Relaxed point defects in Hf2V2C3 (C2/m)

Each is one defect in a periodic cell, named by the atoms that it adds and removes. Nearby atoms may have rearranged, and its site needn't be the most stable one. Unless it was free, the lattice is the bulk crystal's, which may come from another functional.

One interstitial H atom (C18HHf12V12), relaxed in r2SCAN with the lattice free:
43
Lattice="6.9933 4.7183 -5.0281 3.2323 0 -10.0244 -6.9933 4.7183 5.0281" pbc="T T T"
V 7.559 4.732 -11.727
C 6.335 3.158 -11.317
C 6.333 6.304 -11.314
Hf 4.734 1.586 -10.811
Hf 4.73 4.727 -10.787
Hf 4.73 7.881 -10.787
C 3.266 3.157 -10.001
C 3.27 6.304 -9.986
C 5.571 4.739 -8.703
V 4.335 3.134 -8.285
V 4.341 6.304 -8.293
H 3.272 1.586 -7.846
V 0.566 3.158 -6.699
V 5.962 4.723 -6.715
V 0.577 6.304 -6.701
C 4.74 3.157 -6.297
C -0.658 4.732 -6.289
C 4.723 6.304 -6.314
Hf 3.117 1.586 -5.794
Hf 3.117 4.732 -5.788
Hf 3.117 7.876 -5.788
C 1.644 3.158 -4.999
C -3.728 4.733 -4.973
C 1.644 6.304 -4.996
Hf 0.178 1.586 -4.192
Hf 0.176 4.728 -4.192
Hf 0.176 7.88 -4.192
C -1.422 3.151 -3.675
C 3.937 4.732 -3.689
C -1.41 6.304 -3.68
V 2.701 3.155 -3.284
V -2.659 4.756 -3.257
V 2.692 6.304 -3.278
V -1.032 3.167 -1.687
V -0.993 6.304 -1.68
C -2.253 4.732 -1.269
C -5.349 4.732 0.029
Hf -1.447 1.586 0.826
Hf -1.439 4.732 0.825
Hf -1.439 7.876 0.825
C -3.056 3.158 1.339
C -3.046 6.304 1.344
V -4.292 4.735 1.744
